Relaxed structures: P4/mbm Ta3B2(100) on Pm-3m LaPd3(111)

3 cells of Ta3B2(100) on 2 of LaPd3(111), with [010] along [10-1]; the film is strained by +4.1% and −4.1% in the plane and −0.1% along its normal. The learned potential PET-MAD placed the film on the substrate, for up to three pairs of terminations. DFT then relaxed up to 6 Å on each side of the interface, with the rest of the substrate held and the rest of the film rigid, and the same atoms of each slab alone.

The interface (24 B, 10 La, 30 Pd and 36 Ta atoms), relaxed in r2SCAN+rVV10:
100
Lattice="5.9167 0 0 0 10.2481 0 0 0 38.4" pbc="T T F"
La 5.914 3.428 7.696
La 2.956 8.552 7.696
Pd 1.499 0.871 7.926
Pd 4.416 0.872 7.929
Pd 2.961 3.404 7.929
Pd 1.458 5.996 7.929
Pd 4.458 5.995 7.926
Pd 0.002 8.528 7.929
Pd 1.448 2.583 10.235
Pd 4.473 2.587 10.237
Pd 0 5.091 10.238
Pd 1.514 7.711 10.237
Pd 4.406 7.708 10.235
Pd 2.959 10.215 10.238
La 0.001 0.003 10.253
La 2.959 5.127 10.253
Pd 0 1.708 12.655
La 2.958 1.708 12.655
Pd 1.479 4.27 12.655
Pd 4.438 4.27 12.655
La 0 6.832 12.655
Pd 2.958 6.832 12.655
Pd 1.479 9.394 12.655
Pd 4.438 9.394 12.655
Pd 1.404 0.786 14.98
Pd 4.429 0.839 15.034
La 0.113 3.398 15.03
Pd 1.529 5.909 15.026
Pd 2.949 3.423 15.058
Pd 4.322 5.867 15.072
La 2.924 8.504 15.121
Pd 5.893 8.537 15.265
Pd 2.842 1.124 17.304
Pd 4.468 3.204 17.273
Pd 2.779 5.295 17.413
La 0.038 0.549 17.559
La 5.891 6.03 17.585
Pd 4.279 8.422 17.696
Pd 1.48 8.397 17.984
Pd 0.626 3.309 18.905
Ta 3.21 3.302 19.595
Ta 3.123 6.692 19.6
Ta 3.129 10.117 19.599
B 1.641 1.602 20.074
B 1.639 4.978 20.089
B 1.639 8.41 20.165
Ta 5.229 8.41 20.373
Ta 5.206 1.576 20.51
Ta 5.205 5.011 20.53
B 2.934 1.584 21.285
B 2.932 4.99 21.301
B 2.967 8.412 21.309
Ta 1.149 6.694 21.712
Ta 1.148 10.133 21.708
Ta 1.187 3.288 21.757
Ta 4.156 3.288 22.564
Ta 4.154 6.706 22.567
Ta 4.155 10.119 22.56
B 5.821 1.577 23.002
B 5.82 4.999 23.006
B 5.822 8.413 22.976
Ta 2.238 1.573 23.679
Ta 2.237 5.001 23.684
Ta 2.234 8.414 23.675
B 4.552 1.577 24.32
B 4.552 4.998 24.324
B 4.557 8.413 24.308
Ta 0.329 3.289 24.764
Ta 0.329 6.705 24.764
Ta 0.329 10.121 24.764
Ta 3.288 3.288 25.659
Ta 3.288 6.704 25.659
Ta 3.288 10.12 25.659
B 1.594 1.579 26.097
B 1.594 4.995 26.097
B 1.594 8.411 26.097
Ta 5.201 1.579 26.731
Ta 5.201 4.995 26.731
Ta 5.201 8.411 26.731
B 2.884 1.581 27.413
B 2.884 4.997 27.413
B 2.884 8.413 27.413
Ta 1.199 3.287 27.861
Ta 1.199 6.703 27.861
Ta 1.199 10.119 27.861
Ta 4.144 3.288 28.687
Ta 4.144 6.704 28.687
Ta 4.144 10.12 28.687
B 5.91 1.579 29.094
B 5.91 4.995 29.094
B 5.91 8.411 29.094
Ta 2.26 1.576 29.981
Ta 2.26 4.992 29.981
Ta 2.26 8.408 29.981
B 4.612 1.58 30.285
B 4.612 4.996 30.285
B 4.612 8.412 30.285
Ta 0.15 3.287 30.745
Ta 0.15 6.703 30.745
Ta 0.15 10.119 30.745

The strained slab of P4/mbm Ta3B2(100) alone (24 B and 36 Ta atoms), relaxed in r2SCAN+rVV10:
60
Lattice="5.9167 0 0 0 10.2481 0 0 0 25.6" pbc="T T F"
Ta 3.099 3.289 7.262
Ta 3.099 6.705 7.262
Ta 3.099 10.121 7.262
B 1.673 1.581 7.718
B 1.673 4.997 7.718
B 1.673 8.413 7.718
Ta 5.216 1.581 8.014
Ta 5.216 4.997 8.014
Ta 5.216 8.413 8.014
B 2.956 1.581 8.924
B 2.956 4.997 8.924
B 2.956 8.413 8.924
Ta 1.129 3.289 9.313
Ta 1.129 6.705 9.313
Ta 1.129 10.121 9.313
Ta 4.141 3.289 10.15
Ta 4.141 6.705 10.15
Ta 4.141 10.121 10.15
B 5.797 1.581 10.576
B 5.797 4.997 10.576
B 5.797 8.413 10.576
Ta 2.214 1.581 11.267
Ta 2.214 4.997 11.267
Ta 2.214 8.413 11.267
B 4.528 1.581 11.904
B 4.528 4.997 11.904
B 4.528 8.413 11.904
Ta 0.306 3.289 12.353
Ta 0.306 6.705 12.353
Ta 0.306 10.121 12.353
Ta 3.265 3.288 13.249
Ta 3.265 6.704 13.249
Ta 3.265 10.12 13.249
B 1.571 1.58 13.686
B 1.571 4.996 13.686
B 1.571 8.412 13.686
Ta 5.179 1.58 14.32
Ta 5.179 4.996 14.32
Ta 5.179 8.412 14.32
B 2.861 1.582 15.003
B 2.861 4.998 15.003
B 2.861 8.414 15.003
Ta 1.176 3.288 15.45
Ta 1.176 6.704 15.45
Ta 1.176 10.12 15.45
Ta 4.122 3.288 16.276
Ta 4.122 6.704 16.276
Ta 4.122 10.12 16.276
B 5.888 1.58 16.683
B 5.888 4.996 16.683
B 5.888 8.412 16.683
Ta 2.238 1.577 17.57
Ta 2.238 4.993 17.57
Ta 2.238 8.409 17.57
B 4.59 1.581 17.874
B 4.59 4.997 17.874
B 4.59 8.413 17.874
Ta 0.128 3.288 18.334
Ta 0.128 6.704 18.334
Ta 0.128 10.12 18.334

The interface (24 B, 10 La, 30 Pd and 36 Ta atoms), relaxed in r2SCAN+rVV10:
100
Lattice="5.9167 0 0 0 10.2481 0 0 0 38.4" pbc="T T F"
La 5.914 3.428 7.541
La 2.956 8.552 7.541
Pd 1.499 0.871 7.771
Pd 4.416 0.872 7.774
Pd 2.961 3.404 7.774
Pd 1.458 5.996 7.774
Pd 4.458 5.995 7.771
Pd 0.002 8.528 7.774
La 0.001 0.003 10.098
Pd 1.448 2.583 10.08
Pd 4.473 2.587 10.082
Pd 0 5.091 10.083
La 2.959 5.127 10.098
Pd 1.514 7.711 10.082
Pd 4.406 7.708 10.08
Pd 2.959 10.215 10.083
Pd 0 1.708 12.5
La 2.958 1.708 12.5
Pd 1.479 4.27 12.5
Pd 4.438 4.27 12.5
La 0 6.832 12.5
Pd 2.958 6.832 12.5
Pd 1.479 9.394 12.5
Pd 4.438 9.394 12.5
Pd 4.356 0.868 14.801
Pd 5.912 8.909 14.797
La 0.073 3.214 14.925
Pd 1.647 5.903 14.872
Pd 4.548 5.906 14.867
Pd 3.028 3.415 14.969
La 2.921 8.431 14.999
Pd 1.582 0.86 15.203
Pd 0.157 7.378 16.845
Pd 0.478 4.82 17.077
La 4.621 0.336 17.538
La 3.522 5.266 17.491
Pd 2.175 2.623 17.61
Pd 1.754 9.641 17.574
Pd 3.885 7.973 18.497
Pd 5.116 2.884 18.811
Ta 0.931 7.735 19.265
Ta 1.203 1.096 19.432
Ta 1.079 4.581 19.525
B 4.825 1.111 20.331
B 4.786 4.542 20.416
B 4.845 7.915 20.421
Ta 3.052 2.827 20.615
Ta 3.041 9.619 20.629
Ta 3.049 6.23 20.683
Ta 0.127 9.661 21.492
Ta 0.121 2.811 21.563
Ta 0.118 6.215 21.587
B 1.82 1.098 21.899
B 1.81 4.529 21.932
B 1.803 7.932 21.912
Ta 4.106 1.099 22.611
Ta 4.096 4.513 22.65
Ta 4.097 7.949 22.628
B 0.52 1.097 23.271
B 0.517 4.514 23.3
B 0.516 7.944 23.276
Ta 2.215 2.804 23.712
Ta 2.212 6.229 23.735
Ta 2.212 9.652 23.713
Ta 5.178 2.807 24.616
Ta 5.173 6.229 24.624
Ta 5.178 9.647 24.61
B 3.479 1.103 25.041
B 3.479 4.519 25.041
B 3.479 7.935 25.041
Ta 1.163 1.103 25.704
Ta 1.163 4.519 25.704
Ta 1.163 7.935 25.704
B 4.768 1.105 26.351
B 4.768 4.521 26.351
B 4.768 7.937 26.351
Ta 3.057 2.812 26.797
Ta 3.057 6.228 26.797
Ta 3.057 9.644 26.797
Ta 0.131 2.811 27.676
Ta 0.131 6.227 27.676
Ta 0.131 9.643 27.676
B 1.815 1.103 28.151
B 1.815 4.519 28.151
B 1.815 7.935 28.151
Ta 4.138 1.103 28.731
Ta 4.138 4.519 28.731
Ta 4.138 7.935 28.731
B 0.503 1.099 29.427
B 0.503 4.515 29.427
B 0.503 7.931 29.427
Ta 2.197 2.81 29.919
Ta 2.197 6.226 29.919
Ta 2.197 9.642 29.919
Ta 5.131 2.812 30.724
Ta 5.131 6.228 30.724
Ta 5.131 9.643 30.724
B 3.592 1.104 30.909
B 3.592 4.52 30.909
B 3.592 7.936 30.909

The strained slab of P4/mbm Ta3B2(100) alone (24 B and 36 Ta atoms), relaxed in r2SCAN+rVV10:
60
Lattice="5.9167 0 0 0 10.2481 0 0 0 25.6" pbc="T T F"
Ta 1.021 1.104 7.122
Ta 1.021 4.52 7.122
Ta 1.021 7.936 7.122
B 4.831 1.104 7.943
B 4.831 4.52 7.943
B 4.831 7.936 7.943
Ta 3.086 2.812 8.15
Ta 3.086 6.228 8.15
Ta 3.086 9.644 8.15
Ta 0.123 2.812 9.099
Ta 0.123 6.228 9.099
Ta 0.123 9.644 9.099
B 1.817 1.104 9.431
B 1.817 4.52 9.431
B 1.817 7.936 9.431
Ta 4.088 1.104 10.171
Ta 4.088 4.52 10.171
Ta 4.088 7.936 10.171
B 0.52 1.104 10.852
B 0.52 4.52 10.852
B 0.52 7.936 10.852
Ta 2.214 2.812 11.263
Ta 2.214 6.228 11.263
Ta 2.214 9.644 11.263
Ta 5.173 2.812 12.162
Ta 5.173 6.228 12.162
Ta 5.173 9.644 12.162
B 3.475 1.103 12.587
B 3.475 4.519 12.587
B 3.475 7.935 12.587
Ta 1.159 1.104 13.25
Ta 1.159 4.52 13.25
Ta 1.159 7.936 13.25
B 4.764 1.105 13.897
B 4.764 4.521 13.897
B 4.764 7.938 13.897
Ta 3.053 2.813 14.343
Ta 3.053 6.229 14.343
Ta 3.053 9.645 14.343
Ta 0.128 2.812 15.222
Ta 0.128 6.228 15.222
Ta 0.128 9.643 15.222
B 1.812 1.103 15.697
B 1.812 4.519 15.697
B 1.812 7.935 15.697
Ta 4.134 1.103 16.277
Ta 4.134 4.519 16.277
Ta 4.134 7.935 16.277
B 0.499 1.099 16.973
B 0.499 4.516 16.973
B 0.499 7.931 16.973
Ta 2.193 2.811 17.465
Ta 2.193 6.227 17.465
Ta 2.193 9.643 17.465
Ta 5.127 2.812 18.27
Ta 5.127 6.228 18.27
Ta 5.127 9.644 18.27
B 3.589 1.105 18.455
B 3.589 4.521 18.455
B 3.589 7.937 18.455

The interface (24 B, 10 La, 30 Pd and 36 Ta atoms), relaxed in r2SCAN+rVV10:
100
Lattice="5.9167 0 0 0 10.2481 0 0 0 38.4" pbc="T T F"
La 5.914 3.428 7.579
La 2.956 8.552 7.579
Pd 1.499 0.871 7.808
Pd 4.416 0.872 7.811
Pd 2.961 3.404 7.812
Pd 1.458 5.996 7.811
Pd 4.458 5.995 7.808
Pd 0.002 8.528 7.812
La 0.001 0.003 10.135
Pd 1.448 2.583 10.117
Pd 4.473 2.587 10.119
Pd 0 5.091 10.12
La 2.959 5.127 10.135
Pd 1.514 7.711 10.119
Pd 4.406 7.708 10.117
Pd 2.959 10.215 10.12
Pd 0 1.708 12.538
La 2.958 1.708 12.538
Pd 1.479 4.27 12.538
Pd 4.438 4.27 12.538
La 0 6.832 12.538
Pd 2.958 6.832 12.538
Pd 1.479 9.394 12.538
Pd 4.438 9.394 12.538
Pd 3.024 3.425 14.806
Pd 1.548 5.896 14.838
La 2.927 8.515 14.91
Pd 5.85 8.663 14.898
Pd 4.389 0.911 14.965
Pd 4.569 6.037 14.972
Pd 1.466 0.868 15.065
La 0.092 3.384 15.234
La 3.18 4.949 17.112
Pd 1.105 7.466 17.052
Pd 2.576 2.233 17.42
La 5.549 10.218 17.398
Pd 2.554 9.793 17.489
Pd 4.163 7.581 17.767
Pd 5.881 2.682 18.573
Pd 0.017 5.654 18.598
B 3.709 2.564 19.36
B 3.659 9.342 19.419
B 3.703 5.971 19.5
Ta 1.994 7.627 19.638
Ta 1.998 0.893 19.749
Ta 1.979 4.21 19.799
Ta 5.042 7.677 20.543
Ta 5.026 0.796 20.585
Ta 5.01 4.242 20.632
B 0.795 9.364 21.008
B 0.792 2.522 21.091
B 0.809 5.961 21.067
Ta 3.098 2.514 21.681
Ta 3.09 5.978 21.699
Ta 3.076 9.35 21.665
B 5.402 2.519 22.327
B 5.408 5.961 22.316
B 5.396 9.356 22.292
Ta 1.178 0.812 22.775
Ta 1.179 4.24 22.79
Ta 1.173 7.663 22.767
Ta 4.155 0.812 23.662
Ta 4.154 4.238 23.658
Ta 4.16 7.663 23.654
B 2.455 2.529 24.099
B 2.454 5.949 24.102
B 2.451 9.363 24.094
Ta 0.128 2.53 24.762
Ta 0.128 5.946 24.762
Ta 0.128 9.362 24.762
B 3.728 2.534 25.427
B 3.728 5.95 25.427
B 3.728 9.366 25.427
Ta 2.032 0.823 25.842
Ta 2.032 4.239 25.842
Ta 2.032 7.655 25.842
Ta 4.992 0.823 26.742
Ta 4.992 4.239 26.742
Ta 4.992 7.655 26.742
B 0.765 2.53 27.158
B 0.765 5.946 27.158
B 0.765 9.362 27.158
Ta 3.103 2.529 27.831
Ta 3.103 5.945 27.831
Ta 3.103 9.361 27.831
B 5.386 2.529 28.537
B 5.386 5.945 28.537
B 5.386 9.361 28.537
Ta 1.149 0.819 28.915
Ta 1.149 4.235 28.915
Ta 1.149 7.651 28.915
Ta 4.124 0.823 29.807
Ta 4.124 4.239 29.807
Ta 4.124 7.655 29.807
B 2.363 2.527 30.041
B 2.363 5.943 30.041
B 2.363 9.36 30.041
Ta 0.243 2.529 30.862
Ta 0.243 5.944 30.862
Ta 0.243 9.361 30.862

The strained slab of P4/mbm Ta3B2(100) alone (24 B and 36 Ta atoms), relaxed in r2SCAN+rVV10:
60
Lattice="5.9167 0 0 0 10.2481 0 0 0 25.6" pbc="T T F"
B 3.628 2.509 7.106
B 3.628 5.925 7.106
B 3.628 9.341 7.106
Ta 2.101 0.801 7.345
Ta 2.101 4.217 7.345
Ta 2.101 7.633 7.345
Ta 5.028 0.801 8.122
Ta 5.028 4.217 8.122
Ta 5.028 7.633 8.122
B 0.808 2.509 8.61
B 0.808 5.925 8.61
B 0.808 9.341 8.61
Ta 3.102 2.509 9.31
Ta 3.102 5.925 9.31
Ta 3.102 9.341 9.31
B 5.415 2.509 9.87
B 5.415 5.925 9.87
B 5.415 9.341 9.87
Ta 1.167 0.801 10.361
Ta 1.167 4.217 10.361
Ta 1.167 7.633 10.361
Ta 4.17 0.801 11.256
Ta 4.17 4.217 11.256
Ta 4.17 7.633 11.256
B 2.454 2.509 11.694
B 2.454 5.925 11.694
B 2.454 9.341 11.694
Ta 0.134 2.508 12.354
Ta 0.134 5.924 12.354
Ta 0.134 9.34 12.354
B 3.734 2.512 13.02
B 3.734 5.928 13.02
B 3.734 9.344 13.02
Ta 2.038 0.801 13.434
Ta 2.038 4.217 13.434
Ta 2.038 7.633 13.434
Ta 4.998 0.801 14.334
Ta 4.998 4.217 14.334
Ta 4.998 7.633 14.334
B 0.771 2.509 14.75
B 0.771 5.925 14.75
B 0.771 9.341 14.75
Ta 3.109 2.507 15.424
Ta 3.109 5.923 15.424
Ta 3.109 9.339 15.424
B 5.392 2.507 16.129
B 5.392 5.923 16.129
B 5.392 9.339 16.129
Ta 1.155 0.798 16.507
Ta 1.155 4.214 16.507
Ta 1.155 7.63 16.507
Ta 4.13 0.801 17.399
Ta 4.13 4.217 17.399
Ta 4.13 7.633 17.399
B 2.369 2.506 17.633
B 2.369 5.922 17.633
B 2.369 9.338 17.633
Ta 0.249 2.507 18.454
Ta 0.249 5.923 18.454
Ta 0.249 9.339 18.454
